Relaxed surfaces of V3S (I-42m)

Miller indices refer to the conventional cell with roughly a = 9.5 Å, c = 4.6 Å. A slab's termination, or an adsorbate's site, needn't be the most stable one. Unless it was free, the lattice is the bulk crystal's, which may come from another functional.

A (110) slab (8 S and 24 V atoms), relaxed in r2SCAN with the first 12 atoms held:
32
Lattice="4.5231 0 0 2.2615 6.6461 0 0 0 26.5269" pbc="T T F"
V 3.446 0 11.155
S 2.262 1.915 11.856
S 4.523 4.731 11.856
V 4.523 2.378 12.318
V 2.262 4.268 12.318
V 1.175 0 12.601
V 3.436 0 13.926
V 2.262 2.378 14.209
V 4.523 4.268 14.209
S 4.523 1.915 14.671
S 2.262 4.731 14.671
V 1.185 0 15.372
V 0.936 0 7.67
S 2.252 1.886 7.735
S 4.514 4.76 7.735
V 4.48 2.438 7.779
V 2.218 4.208 7.779
V 3.378 0 8.651
V 1.061 1.226 9.933
V 3.328 2.605 9.907
V 5.589 4.041 9.907
V 3.322 5.42 9.933
V 3.322 1.226 16.594
V 1.066 2.605 16.62
V 3.328 4.041 16.62
V 5.584 5.42 16.594
V 1.117 0 17.876
V 2.218 2.438 18.748
V 4.48 4.208 18.748
S 4.514 1.886 18.792
S 2.252 4.76 18.792
V 3.198 0 18.857
